Relaxed structures from a DFT study of a Si vacancy near the interface of Si4O5N2 on Si(001)

They can include metastable forms and reference structures, such as a clean host or a free molecule. Learned potentials proposed many of the starting structures, and made any amorphous part.

A periodic cell (H6N22O54Si153), relaxed in r2SCAN:
235
Lattice="11.5491 0 0 0 11.5491 0 -0.5436 -0.5228 28.8671" pbc="T T T"
O 10.9 7.29 0.173
O 0.39 11.351 0.331
O 3.298 11.319 0.368
Si 10.295 11.42 0.528
Si 9.294 3.841 0.586
O 5.154 6.047 0.648
Si 2.184 3.56 0.675
Si 4.554 7.549 0.708
Si 4.942 11.254 0.667
Si 5.181 3.29 0.853
Si 9.461 7.449 1.022
Si 2.252 7.593 1.044
Si 1.836 11.353 1.159
Si 9.556 1.792 1.841
O 5.481 8.087 1.937
Si 1.78 5.526 2.049
Si 9.544 9.581 1.996
Si 5.46 5.236 2.084
Si 5.472 1.469 2.177
Si 9.375 5.516 2.247
Si 1.825 1.833 2.263
Si 1.799 9.424 2.419
Si 5.506 9.681 2.371
Si 7.581 1.723 3.299
Si 11.343 1.866 3.449
Si 7.62 9.64 3.448
Si 3.625 5.559 3.549
Si 7.393 5.595 3.453
Si 11.394 5.555 3.46
Si 11.324 9.464 3.565
Si 3.677 1.734 3.671
Si 3.634 9.603 3.821
Si 11.342 -0.083 4.84
Si 7.501 3.649 4.78
Si 11.361 7.492 4.849
Si 7.535 7.582 4.767
Si 7.566 -0.06 4.86
Si 11.367 3.706 4.905
Si 3.697 7.52 4.908
Si 3.666 3.686 4.969
Si 3.556 -0.051 5.142
Si 9.459 -0.111 6.247
Si 5.631 3.669 6.236
Si 9.418 3.688 6.231
Si 9.46 7.471 6.23
Si 1.736 7.571 6.22
Si 5.654 7.554 6.201
Si 5.616 11.423 6.234
Si 1.713 3.702 6.314
Si 1.574 0.002 6.402
Si 9.446 9.455 7.537
Si 5.526 1.757 7.596
Si 9.385 1.784 7.641
Si 5.715 5.627 7.556
Si 1.801 5.664 7.617
Si 1.702 9.515 7.561
Si 5.613 9.479 7.564
Si 9.56 5.549 7.696
Si 1.508 1.922 7.851
Si 7.427 1.715 8.933
Si 3.594 1.783 8.948
Si 3.778 5.662 8.907
Si 3.65 9.512 8.885
Si 7.534 9.455 8.921
Si 11.357 9.503 8.916
Si 7.59 5.583 8.973
Si 0.024 5.552 9.131
Si 11.052 1.988 9.322
Si 3.709 3.719 10.249
Si 3.632 -0.152 10.291
Si 11.316 -0.152 10.337
Si 7.539 3.615 10.269
Si 7.567 7.544 10.287
Si -0.114 7.601 10.295
Si 3.694 7.612 10.264
Si 7.498 11.351 10.325
Si 9.652 3.325 11.271
Si 1.697 3.857 11.43
Si 5.62 3.666 11.631
Si 9.512 7.505 11.619
Si 5.619 7.646 11.613
Si 5.543 -0.181 11.662
Si 1.727 -0.129 11.675
Si 1.792 7.626 11.679
Si 9.423 11.274 11.701
Si 9.648 5.374 12.607
Si 5.599 5.67 12.834
Si 1.674 1.878 12.909
Si 1.809 5.626 12.934
Si 5.553 1.743 13.003
Si 9.442 1.682 12.992
Si 9.454 9.386 13.083
Si 1.815 9.517 13.093
Si 5.625 9.506 13.111
Si 7.66 5.636 13.892
Si -0.17 5.391 14.188
Si 7.488 1.685 14.345
Si 3.618 1.849 14.348
Si 3.751 5.671 14.291
Si -0.185 1.702 14.379
Si -0.144 9.397 14.399
Si 3.724 9.471 14.528
Si 7.568 9.561 14.507
Si 7.366 3.813 15.247
Si -0.109 7.317 15.487
Si 7.595 7.433 15.474
Si 3.616 3.798 15.712
Si -0.177 -0.236 15.778
Si 3.715 -0.062 15.769
Si -0.243 3.587 15.803
Si 3.762 7.471 15.859
Si 7.63 -0.054 16.035
Si 9.089 3.823 16.73
Si 5.643 4.41 16.745
Si 9.512 7.039 16.747
Si 5.829 6.756 16.871
Si 1.704 6.853 16.906
Si 1.743 0.172 17.01
H 1.706 1.67 17.035
Si 1.717 4.349 17.05
Si 5.57 -0.032 17.274
N 9.305 5.39 17.401
Si 9.693 -0.048 17.461
O 8.315 2.727 17.76
O 1.366 7.822 18.203
O 5.33 10.109 18.151
O 6.061 3.937 18.3
N 5.655 1.329 18.421
O 6.37 6.965 18.414
N 9.774 7.607 18.386
O 9.511 10.212 18.434
O 10.245 1.101 18.532
O 1.994 3.693 18.541
Si 6.911 2.581 18.588
Si 9.705 5.982 18.933
Si 1.845 -0.066 19.348
Si 9.404 8.916 19.395
O 11.134 5.424 19.457
O 3.414 8.653 19.528
Si 4.424 9.928 19.513
N 3.56 -0.114 19.603
Si 1.805 8.357 19.661
Si 4.543 1.306 19.787
Si 7.153 7.054 19.834
N 1.048 1.473 19.946
Si 10.87 1.305 20.036
Si 1.927 3.025 20.024
N 7.813 8.656 19.986
N 1.189 9.974 20.04
O 7.404 2.312 20.098
N 8.49 5.914 20.113
N 3.487 2.509 20.571
O 1.357 7.089 20.661
O 10.383 9.002 20.743
O 7.567 -0.312 20.79
Si 0.443 5.69 20.815
O 5.423 9.691 20.762
O 10.611 -0.026 20.91
O 10.152 2.483 20.898
H 6.126 6.831 20.855
O 1.325 4.282 20.968
Si 7.023 9.731 21.041
Si 7.054 1.173 21.223
Si -0.095 10.172 21.174
N 5.373 1.14 21.339
Si 9.007 5.643 21.725
N 10.745 5.87 22.03
H 2.908 0.503 22.089
Si 3.886 1.593 22.075
O 8.627 4.149 22.216
Si 9.254 2.665 22.262
O 7.999 1.641 22.447
O 8.074 6.683 22.55
O 7.306 9.257 22.58
O 0.547 10.348 22.668
Si 7.216 7.814 23.316
O 5.626 7.437 23.384
O 3.958 2.028 23.649
O 10.165 2.449 23.571
Si 10.949 6.166 23.721
H 1.23 4.716 23.754
O 10.791 7.752 24.078
Si 1.006 10.881 24.161
H 7.054 4.387 24.348
N 0.847 5.463 24.32
O 2.511 -0.071 24.38
O 3.221 8.101 24.362
O 9.631 5.542 24.459
O 0.045 0.546 24.611
Si 4.7 7.518 24.711
Si 3.58 1.035 24.927
Si 10.486 1.666 24.946
N 7.823 7.755 24.922
N 0.874 9.486 25.143
N 7.096 4.955 25.183
Si 8.372 6.091 25.325
O 4.591 6.031 25.392
Si 10.899 8.756 25.356
O 4.905 0.264 25.451
O 9.78 9.915 25.455
O 9.21 0.923 25.618
Si 2.189 8.502 25.57
N 5.369 8.618 25.856
O 11.012 2.777 25.985
Si 1.335 5.546 25.976
Si 7.053 8.835 26.048
N 7.265 10.559 26.048
O 3.027 1.955 26.14
Si 5.723 5.148 26.186
O 1.8 7.072 26.232
Si 8.895 11.02 26.266
O 2.464 4.467 26.406
Si 5.923 -0.079 26.686
O 10.876 7.909 26.729
O 2.95 9.363 26.698
N 5.087 3.677 26.818
Si 3.392 3.288 27.029
N -0.009 5.25 27.021
N 8.857 6.157 26.952
Si 4.449 9.1 27.213
O 6.478 1.303 27.33
Si -0.405 3.609 27.359
O 6.282 6.038 27.436
Si 10.447 6.508 27.435
O 7.458 8.383 27.563
N 5.091 10.543 27.919
O 9.222 11.018 27.86
Si 6.066 2.758 27.956
Si 7.618 6.797 27.962
O 0.71 2.831 28.223
O 9.87 3.58 28.32
O 4.393 7.906 28.287
O 7.416 3.454 28.511
H 1.187 7.323 28.558
N 3.179 2.993 28.749

A periodic cell (H6N22O54Si153, charge +1, net moment 1 μB), relaxed in r2SCAN:
235
Lattice="11.5491 0 0 0 11.5491 0 -0.5436 -0.5228 28.8671" pbc="T T T"
O 10.912 7.289 0.162
O 0.396 11.332 0.314
O 3.297 11.32 0.333
Si 10.302 11.412 0.498
Si 2.192 3.55 0.641
Si 9.298 3.839 0.559
O 5.135 6.012 0.593
Si 4.567 7.526 0.648
Si 4.938 11.239 0.631
Si 5.187 3.275 0.818
Si 9.465 7.441 0.994
Si 2.266 7.582 1.005
Si 1.844 11.342 1.129
Si 9.567 1.789 1.811
O 5.541 8.054 1.847
Si 5.463 5.226 2.034
Si 1.785 5.519 2.011
Si 9.538 9.569 1.963
Si 5.489 1.451 2.128
Si 1.839 1.827 2.233
Si 9.374 5.51 2.221
Si 5.498 9.635 2.316
Si 1.808 9.405 2.384
Si 7.587 1.713 3.252
Si 11.363 1.857 3.411
Si 7.383 5.599 3.406
Si 11.399 5.556 3.415
Si 7.597 9.648 3.385
Si 3.633 5.542 3.502
Si 11.334 9.455 3.515
Si 3.693 1.692 3.626
Si 3.641 9.512 3.785
Si 7.505 3.643 4.715
Si 7.471 7.608 4.684
Si 7.582 -0.07 4.811
Si 11.338 7.479 4.821
Si 11.361 11.447 4.786
Si 3.707 3.676 4.915
Si 11.388 3.721 4.869
Si 3.635 7.435 4.95
Si 3.64 11.422 5.058
Si 9.374 7.549 6.114
Si 9.472 -0.102 6.187
Si 1.762 3.618 6.204
Si 5.661 3.649 6.201
Si 9.415 3.698 6.151
Si 5.627 7.554 6.178
Si 1.665 11.429 6.247
Si 5.662 11.415 6.216
Si 1.652 7.48 6.263
Si 5.673 5.614 7.514
Si 9.44 5.644 7.495
Si 5.619 9.476 7.548
Si 9.441 9.486 7.502
Si 1.732 1.78 7.635
Si 5.637 1.755 7.587
Si 9.459 1.797 7.562
Si 1.698 9.452 7.555
Si -0.161 5.709 8.84
Si 3.698 1.738 8.918
Si 7.547 1.758 8.937
Si 3.652 9.495 8.863
Si 7.539 9.497 8.903
Si 11.346 9.519 8.907
Si 11.364 1.798 8.954
Si 3.818 5.612 8.96
Si 7.56 5.634 8.955
Si -0.115 3.757 10.219
Si -0.151 7.607 10.246
Si 3.651 7.591 10.233
Si 3.667 -0.176 10.286
Si 7.532 -0.156 10.317
Si -0.171 -0.135 10.316
Si 3.694 3.66 10.254
Si 7.544 3.684 10.262
Si 7.54 7.59 10.268
Si 1.784 3.676 11.626
Si 5.626 3.697 11.625
Si 9.479 3.683 11.577
Si 9.473 7.61 11.616
Si 5.593 7.655 11.6
Si 1.77 -0.162 11.683
Si 5.574 -0.157 11.659
Si 9.462 -0.14 11.68
Si 1.754 7.565 11.651
Si 9.496 5.627 12.833
Si 5.545 5.701 12.845
Si 1.756 1.767 13.05
Si 5.575 1.764 13.01
Si 9.471 1.789 13.03
Si 1.766 5.597 12.96
Si 1.813 9.471 13.075
Si 5.622 9.526 13.104
Si 9.463 9.505 13.065
Si 7.529 5.787 14.037
Si -0.203 5.445 14.247
Si 3.703 5.684 14.309
Si -0.17 1.719 14.435
Si 7.502 1.747 14.363
Si 3.685 1.826 14.43
Si -0.142 9.426 14.395
Si 3.722 9.468 14.524
Si 7.568 9.631 14.506
Si 7.34 3.872 15.281
Si -0.116 7.37 15.525
Si 7.541 7.559 15.586
Si 3.621 3.817 15.745
Si -0.173 -0.229 15.803
Si 3.742 -0.089 15.81
Si -0.254 3.62 15.834
Si 3.742 7.484 15.873
Si 7.634 0 16.045
Si 9.077 3.865 16.748
Si 5.634 4.454 16.797
Si 9.496 7.089 16.775
Si 5.79 6.808 16.945
Si 1.691 6.888 16.93
Si 1.756 0.18 17.025
H 1.736 1.679 17.03
Si 1.713 4.379 17.069
Si 5.588 -0.031 17.307
N 9.296 5.434 17.408
Si 9.692 -0.034 17.474
O 8.311 2.762 17.77
O 1.371 7.853 18.226
O 5.37 10.118 18.197
O 6.055 3.96 18.34
N 5.658 1.351 18.426
N 9.779 7.638 18.41
O 10.253 1.123 18.526
O 1.993 3.711 18.548
O 6.293 6.981 18.5
O 9.476 10.237 18.451
Si 6.912 2.603 18.606
Si 9.708 6.01 18.947
Si 1.852 -0.051 19.365
Si 9.391 8.941 19.419
O 11.14 5.446 19.454
O 3.421 8.67 19.549
Si 4.435 9.941 19.544
N 3.569 -0.1 19.607
Si 1.813 8.378 19.687
Si 4.548 1.324 19.794
N 1.053 1.49 19.948
Si 7.142 7.063 19.885
Si 10.875 1.327 20.035
Si 1.931 3.041 20.032
N 7.804 8.666 20.011
O 7.416 2.318 20.107
N 8.489 5.924 20.12
N 1.193 9.994 20.055
N 3.492 2.526 20.573
O 1.362 7.104 20.674
O 7.568 -0.303 20.803
Si 0.45 5.704 20.816
O 10.377 9.029 20.758
O 5.418 9.705 20.804
O 10.609 -0.003 20.906
O 10.153 2.507 20.888
H 6.144 6.835 20.929
O 1.33 4.297 20.97
Si 7.021 9.744 21.068
Si 7.058 1.183 21.234
Si -0.099 10.196 21.181
N 5.378 1.158 21.343
Si 9.016 5.646 21.729
N 10.752 5.872 22.026
H 2.909 0.522 22.087
Si 3.89 1.61 22.077
O 8.628 4.157 22.222
Si 9.261 2.675 22.258
O 8.008 1.651 22.455
O 8.099 6.695 22.557
O 7.318 9.271 22.603
O 0.54 10.371 22.672
Si 7.23 7.817 23.317
O 5.642 7.43 23.369
O 10.186 2.449 23.555
O 3.963 2.039 23.651
H 1.248 4.721 23.74
Si 10.96 6.165 23.716
O 10.799 7.749 24.071
Si 1.01 10.89 24.162
H 7.068 4.384 24.332
N 0.861 5.464 24.308
O 3.227 8.095 24.34
O 2.52 -0.072 24.368
O 9.648 5.535 24.457
O 0.059 0.556 24.63
Si 4.707 7.514 24.687
Si 3.585 1.034 24.916
Si 10.49 1.672 24.934
N 7.835 7.75 24.922
N 0.878 9.487 25.13
N 7.108 4.951 25.168
Si 8.384 6.085 25.313
Si 10.905 8.758 25.343
O 4.912 0.264 25.438
O 4.598 6.029 25.374
O 9.788 9.919 25.434
Si 2.196 8.504 25.545
O 9.21 0.929 25.599
N 5.379 8.619 25.826
O 11.003 2.791 25.971
Si 1.348 5.551 25.961
Si 7.061 8.832 26.037
N 7.273 10.554 26.034
O 3.027 1.949 26.131
Si 5.731 5.145 26.163
O 1.809 7.078 26.22
Si 8.902 11.023 26.239
O 2.474 4.47 26.396
Si 5.932 -0.085 26.665
O 10.878 7.917 26.722
O 2.957 9.377 26.664
N 5.095 3.671 26.792
N 8.867 6.152 26.942
Si 3.401 3.285 27.004
N 0.005 5.257 27.011
Si 4.453 9.098 27.174
O 6.49 1.294 27.316
Si -0.399 3.618 27.34
O 6.288 6.028 27.421
Si 10.456 6.512 27.421
O 7.453 8.379 27.556
O 9.232 11.021 27.836
Si 6.075 2.753 27.924
Si 7.622 6.792 27.941
N 5.099 10.53 27.898
O 0.709 2.823 28.201
O 4.378 7.886 28.227
O 9.884 3.597 28.314
O 7.423 3.449 28.486
H 1.2 7.315 28.521
N 3.184 2.98 28.724

A periodic cell (H6N22O54Si153, charge +1, net moment 1 μB), relaxed in r2SCAN:
235
Lattice="11.5491 0 0 0 11.5491 0 -0.5436 -0.5228 28.8671" pbc="T T T"
O 10.901 7.287 0.164
O 0.383 11.339 0.308
O 3.287 11.311 0.325
Si 10.288 11.412 0.492
Si 2.186 3.55 0.644
Si 9.287 3.839 0.563
O 5.129 6.014 0.595
Si 4.56 7.528 0.647
Si 4.928 11.244 0.621
Si 5.183 3.275 0.817
Si 9.454 7.44 0.995
Si 2.259 7.583 1.006
Si 1.832 11.342 1.121
Si 9.547 1.782 1.802
O 5.539 8.06 1.841
Si 5.454 5.225 2.034
Si 1.777 5.519 2.012
Si 9.533 9.571 1.952
Si 5.464 1.452 2.131
Si 1.825 1.823 2.228
Si 9.361 5.51 2.223
Si 5.507 9.646 2.296
Si 1.8 9.409 2.377
Si 7.565 1.706 3.245
Si 11.339 1.849 3.4
Si 7.372 5.599 3.411
Si 11.388 5.551 3.416
Si 7.597 9.651 3.38
Si 3.624 5.548 3.508
Si 11.319 9.448 3.507
Si 3.677 1.715 3.632
Si 3.656 9.54 3.755
Si 7.468 3.636 4.712
Si 7.466 7.608 4.687
Si 7.572 -0.07 4.811
Si 11.361 3.695 4.845
Si 11.334 7.487 4.803
Si 11.352 11.44 4.775
Si 3.68 3.687 4.926
Si 3.665 7.477 4.903
Si 3.635 11.434 5.048
Si 9.394 3.683 6.139
Si 9.383 7.542 6.119
Si 9.469 -0.108 6.183
Si 5.632 3.664 6.216
Si 1.671 7.505 6.233
Si 5.623 7.553 6.189
Si 1.659 11.42 6.24
Si 5.652 11.421 6.216
Si 1.704 3.668 6.253
Si 9.313 5.621 7.444
Si 5.654 5.621 7.54
Si 1.715 9.472 7.534
Si 9.429 9.479 7.502
Si 1.734 1.756 7.605
Si 5.624 1.759 7.591
Si 9.443 1.79 7.561
Si 1.74 5.586 7.617
Si 5.613 9.482 7.55
Si 3.684 1.749 8.921
Si 7.535 1.759 8.94
Si 11.368 1.802 8.924
Si 3.688 5.627 8.944
Si 3.651 9.495 8.872
Si 7.534 9.495 8.908
Si 11.355 9.481 8.874
Si 7.545 5.633 8.97
Si -0.168 -0.155 10.325
Si 3.67 -0.168 10.284
Si 7.525 -0.155 10.318
Si -0.105 3.684 10.287
Si 3.718 3.667 10.268
Si 7.539 3.679 10.273
Si 3.681 7.603 10.258
Si 7.542 7.594 10.28
Si -0.14 7.678 10.338
Si 1.81 3.675 11.639
Si 5.625 3.689 11.64
Si 9.477 3.692 11.575
Si 9.473 7.609 11.626
Si 5.599 7.665 11.618
Si 1.776 -0.165 11.684
Si 5.572 -0.156 11.667
Si 9.459 -0.141 11.676
Si 1.78 7.561 11.667
Si 9.499 5.627 12.849
Si 5.551 5.701 12.853
Si 5.58 1.763 13.021
Si 9.475 1.785 13.036
Si 1.772 5.593 12.979
Si 1.759 1.755 13.065
Si 1.818 9.478 13.092
Si 5.627 9.531 13.117
Si 9.463 9.513 13.079
Si 7.53 5.785 14.046
Si -0.2 5.444 14.258
Si 3.712 5.682 14.321
Si -0.17 1.72 14.441
Si 7.502 1.743 14.374
Si 3.692 1.823 14.443
Si -0.14 9.428 14.402
Si 3.73 9.47 14.54
Si 7.566 9.636 14.521
Si 7.341 3.87 15.288
Si -0.114 7.371 15.534
Si 7.542 7.559 15.594
Si -0.173 -0.228 15.812
Si 3.743 -0.088 15.825
Si -0.253 3.62 15.844
Si 3.623 3.816 15.756
Si 3.744 7.482 15.885
Si 7.635 0 16.056
Si 9.076 3.864 16.756
Si 5.637 4.453 16.806
Si 9.496 7.09 16.783
Si 1.692 6.889 16.94
Si 1.755 0.18 17.036
H 1.736 1.679 17.038
Si 5.792 6.806 16.952
Si 1.714 4.378 17.077
Si 5.589 -0.03 17.321
N 9.298 5.434 17.413
Si 9.69 -0.034 17.483
O 8.312 2.762 17.78
O 1.37 7.854 18.234
O 5.37 10.117 18.208
O 6.056 3.961 18.35
N 5.659 1.352 18.436
N 9.78 7.638 18.418
O 10.255 1.124 18.53
O 6.293 6.981 18.506
O 9.477 10.236 18.458
Si 6.912 2.604 18.617
O 1.992 3.711 18.556
Si 9.708 6.01 18.953
Si 1.851 -0.051 19.375
Si 9.39 8.94 19.427
O 11.141 5.446 19.459
N 3.568 -0.1 19.615
O 3.419 8.671 19.557
Si 4.434 9.941 19.554
Si 1.811 8.379 19.696
Si 4.547 1.324 19.803
Si 7.141 7.063 19.891
Si 10.874 1.328 20.041
N 1.052 1.49 19.957
Si 1.93 3.041 20.04
N 7.803 8.665 20.016
O 7.416 2.319 20.117
N 8.488 5.923 20.124
N 1.191 9.994 20.064
N 3.491 2.527 20.58
O 1.36 7.104 20.683
O 7.565 -0.303 20.808
Si 0.448 5.703 20.823
O 10.375 9.028 20.765
O 5.416 9.704 20.814
O 10.604 -0.003 20.908
O 10.151 2.508 20.892
H 6.142 6.833 20.934
O 1.329 4.297 20.978
Si 7.02 9.744 21.075
Si 7.057 1.182 21.244
Si -0.103 10.198 21.188
N 5.376 1.159 21.352
Si 9.012 5.645 21.733
N 10.747 5.87 22.03
H 2.909 0.521 22.092
Si 3.887 1.612 22.084
O 8.623 4.155 22.225
Si 9.259 2.674 22.264
O 8.009 1.648 22.463
O 8.093 6.693 22.558
O 7.318 9.27 22.608
O 0.532 10.377 22.678
Si 7.225 7.815 23.321
O 5.636 7.431 23.367
O 10.189 2.451 23.557
O 3.953 2.046 23.656
H 1.233 4.709 23.749
Si 10.955 6.163 23.721
O 10.795 7.747 24.073
Si 1.003 10.893 24.17
H 7.066 4.377 24.334
N 0.855 5.462 24.311
O 3.219 8.093 24.338
O 2.513 -0.069 24.369
O 9.641 5.534 24.459
O 0.055 0.559 24.642
Si 4.699 7.512 24.685
Si 3.577 1.037 24.919
Si 10.482 1.673 24.939
N 7.829 7.747 24.924
N 0.871 9.487 25.132
N 7.102 4.948 25.168
Si 8.377 6.082 25.316
Si 10.898 8.757 25.344
O 4.907 0.268 25.432
O 4.592 6.026 25.37
O 9.78 9.918 25.428
Si 2.189 8.503 25.544
O 9.198 0.927 25.591
N 5.371 8.617 25.824
O 10.984 2.794 25.979
Si 1.341 5.551 25.965
Si 7.053 8.83 26.037
N 7.264 10.552 26.028
O 3.019 1.949 26.135
Si 5.723 5.143 26.161
O 1.801 7.079 26.219
Si 8.892 11.021 26.233
O 2.468 4.471 26.397
Si 5.926 -0.084 26.659
O 10.868 7.918 26.724
O 2.951 9.379 26.66
N 5.088 3.669 26.791
N 8.86 6.151 26.944
Si 3.393 3.286 27.007
N -0.002 5.258 27.014
Si 4.446 9.098 27.172
O 6.485 1.294 27.311
Si -0.406 3.62 27.347
O 6.279 6.028 27.419
Si 10.448 6.512 27.424
O 7.444 8.378 27.557
O 9.22 11.019 27.829
Si 6.071 2.752 27.921
Si 7.613 6.79 27.942
N 5.091 10.533 27.89
O 0.708 2.824 28.198
O 4.369 7.886 28.224
O 9.884 3.602 28.331
O 7.42 3.449 28.478
H 1.193 7.311 28.521
N 3.179 2.982 28.726

A periodic cell (H6N22O54Si153, charge +2), relaxed in r2SCAN:
235
Lattice="11.5491 0 0 0 11.5491 0 -0.5436 -0.5228 28.8671" pbc="T T T"
O 10.919 7.289 0.161
O 3.303 11.333 0.337
O 0.401 11.35 0.314
Si 9.302 3.846 0.548
Si 10.308 11.421 0.494
Si 2.197 3.557 0.63
O 5.146 6.024 0.588
Si 4.576 7.537 0.644
Si 4.945 11.255 0.621
Si 5.193 3.277 0.804
Si 9.471 7.446 0.984
Si 2.272 7.591 0.987
Si 1.849 11.354 1.124
Si 9.563 1.798 1.81
O 5.533 8.06 1.861
Si 5.478 5.226 2.016
Si 1.791 5.528 1.994
Si 9.548 9.572 1.957
Si 5.482 1.467 2.137
Si 1.839 1.84 2.231
Si 9.377 5.517 2.211
Si 5.519 9.65 2.299
Si 1.815 9.411 2.37
Si 7.583 1.718 3.25
Si 11.364 1.86 3.407
Si 7.391 5.602 3.399
Si 11.406 5.557 3.396
Si 7.613 9.651 3.381
Si 3.644 5.55 3.476
Si 11.348 9.46 3.51
Si 3.681 1.726 3.637
Si 3.655 9.556 3.756
Si 7.493 3.646 4.708
Si 7.498 7.608 4.678
Si 7.582 -0.066 4.806
Si 11.346 7.47 4.807
Si 11.36 11.453 4.784
Si 3.693 3.718 4.931
Si 11.369 3.732 4.861
Si 3.706 7.465 4.88
Si 3.642 11.445 5.058
Si 9.399 3.684 6.146
Si 9.395 7.546 6.12
Si 1.734 7.596 6.132
Si 1.664 -0.097 6.239
Si 9.47 -0.107 6.185
Si 1.728 3.654 6.214
Si 5.654 3.654 6.201
Si 5.656 7.571 6.17
Si 5.666 11.424 6.213
Si 5.664 5.623 7.502
Si 9.419 5.627 7.488
Si 5.624 9.484 7.545
Si 9.442 9.481 7.501
Si 1.72 1.804 7.643
Si 5.63 1.761 7.587
Si 9.45 1.79 7.563
Si 1.714 9.471 7.555
Si 3.691 1.739 8.915
Si 7.537 1.751 8.938
Si 11.276 5.62 8.946
Si 3.664 9.504 8.865
Si 7.542 9.495 8.904
Si 11.349 9.492 8.896
Si 11.348 1.763 8.959
Si 3.836 5.629 8.984
Si 7.544 5.631 8.966
Si -0.136 7.587 10.245
Si 3.644 7.606 10.243
Si -0.172 -0.167 10.319
Si 3.661 -0.171 10.289
Si 7.527 -0.161 10.319
Si -0.143 3.687 10.277
Si 3.664 3.658 10.251
Si 7.526 3.676 10.265
Si 7.538 7.587 10.271
Si 5.607 3.703 11.625
Si 9.441 3.659 11.608
Si 5.594 7.649 11.607
Si 9.473 7.59 11.616
Si 1.766 -0.172 11.688
Si 5.568 -0.159 11.658
Si 9.457 -0.157 11.68
Si 1.775 3.663 11.65
Si 1.754 7.553 11.664
Si 9.492 5.615 12.844
Si 5.537 5.699 12.854
Si 5.559 1.761 13.009
Si 9.459 1.762 13.046
Si 1.762 5.588 12.974
Si 1.751 1.751 13.063
Si 1.81 9.464 13.082
Si 5.614 9.526 13.107
Si 9.463 9.492 13.066
Si 7.523 5.784 14.045
Si -0.207 5.435 14.258
Si 3.698 5.678 14.32
Si -0.177 1.708 14.445
Si 7.486 1.741 14.366
Si 3.678 1.817 14.44
Si -0.146 9.416 14.4
Si 3.717 9.46 14.531
Si 7.563 9.621 14.504
Si 7.337 3.866 15.284
Si -0.121 7.362 15.53
Si 7.535 7.554 15.593
Si -0.175 -0.24 15.807
Si 3.738 -0.097 15.818
Si -0.258 3.611 15.842
Si 3.617 3.81 15.752
Si 3.738 7.478 15.882
Si 7.628 -0.008 16.045
Si 9.073 3.858 16.753
Si 5.631 4.448 16.802
Si 9.491 7.083 16.782
Si 1.685 6.883 16.939
Si 1.752 0.172 17.032
H 1.728 1.671 17.022
Si 5.785 6.803 16.955
Si 1.709 4.374 17.076
Si 5.584 -0.039 17.314
N 9.292 5.427 17.41
Si 9.691 -0.041 17.48
O 8.306 2.75 17.764
O 1.366 7.853 18.227
O 5.368 10.108 18.198
O 6.055 3.953 18.34
N 5.656 1.344 18.424
N 9.776 7.633 18.412
O 9.467 10.229 18.448
O 10.254 1.117 18.524
O 1.99 3.702 18.548
O 6.29 6.974 18.505
Si 6.91 2.594 18.608
Si 9.706 6.005 18.952
Si 1.851 -0.056 19.374
Si 9.387 8.935 19.423
O 11.14 5.441 19.452
O 3.419 8.664 19.546
Si 4.434 9.934 19.548
N 3.569 -0.106 19.605
Si 1.811 8.374 19.691
Si 4.546 1.318 19.796
N 1.052 1.484 19.949
Si 7.139 7.058 19.892
Si 10.873 1.322 20.037
Si 1.93 3.035 20.036
N 7.801 8.66 20.012
O 7.416 2.313 20.106
N 8.487 5.919 20.122
N 1.191 9.99 20.058
N 3.492 2.521 20.572
O 1.361 7.098 20.673
O 7.566 -0.307 20.799
Si 0.449 5.699 20.816
O 10.375 9.024 20.757
O 5.417 9.7 20.807
O 10.605 -0.009 20.904
O 10.15 2.504 20.885
H 6.14 6.828 20.935
O 1.329 4.292 20.97
Si 7.021 9.742 21.07
Si 7.059 1.178 21.236
Si -0.101 10.192 21.184
N 5.377 1.154 21.343
Si 9.016 5.643 21.732
N 10.752 5.871 22.026
H 2.909 0.522 22.088
Si 3.891 1.61 22.078
O 8.628 4.154 22.225
Si 9.26 2.672 22.258
O 8.009 1.646 22.455
O 8.1 6.693 22.56
O 7.323 9.272 22.604
O 0.539 10.369 22.673
Si 7.233 7.819 23.317
O 5.645 7.434 23.369
O 3.962 2.043 23.65
O 10.19 2.447 23.551
H 1.264 4.735 23.733
Si 10.964 6.167 23.714
O 10.8 7.75 24.072
Si 1.014 10.89 24.161
H 7.073 4.384 24.333
N 0.865 5.469 24.306
O 3.23 8.103 24.342
O 2.524 -0.073 24.368
O 9.654 5.535 24.46
O 0.064 0.555 24.629
Si 4.709 7.521 24.686
Si 3.587 1.035 24.912
Si 10.497 1.673 24.93
N 7.839 7.752 24.922
N 0.882 9.489 25.133
N 7.112 4.954 25.167
Si 8.388 6.087 25.31
Si 10.909 8.76 25.342
O 4.918 0.27 25.433
O 4.6 6.037 25.377
O 9.793 9.92 25.44
Si 2.199 8.507 25.548
O 9.218 0.935 25.603
N 5.383 8.627 25.825
O 11.013 2.794 25.964
Si 1.353 5.556 25.957
Si 7.067 8.837 26.033
N 7.28 10.56 26.031
O 3.033 1.948 26.132
Si 5.734 5.152 26.158
O 1.817 7.081 26.224
Si 8.907 11.028 26.236
O 2.477 4.473 26.394
Si 5.941 -0.075 26.655
O 10.884 7.92 26.724
O 2.959 9.378 26.673
N 5.099 3.677 26.789
N 8.871 6.155 26.942
Si 3.405 3.288 26.994
N 0.011 5.26 27.01
Si 4.46 9.11 27.171
O 6.505 1.302 27.306
Si -0.394 3.62 27.331
O 6.29 6.034 27.421
Si 10.461 6.514 27.416
O 7.458 8.387 27.556
O 9.23 11.027 27.84
Si 6.083 2.757 27.91
Si 7.624 6.799 27.933
N 5.104 10.547 27.894
O 0.708 2.823 28.2
O 4.401 7.911 28.241
O 9.887 3.593 28.306
O 7.42 3.458 28.491
H 1.2 7.331 28.508
N 3.189 2.986 28.72
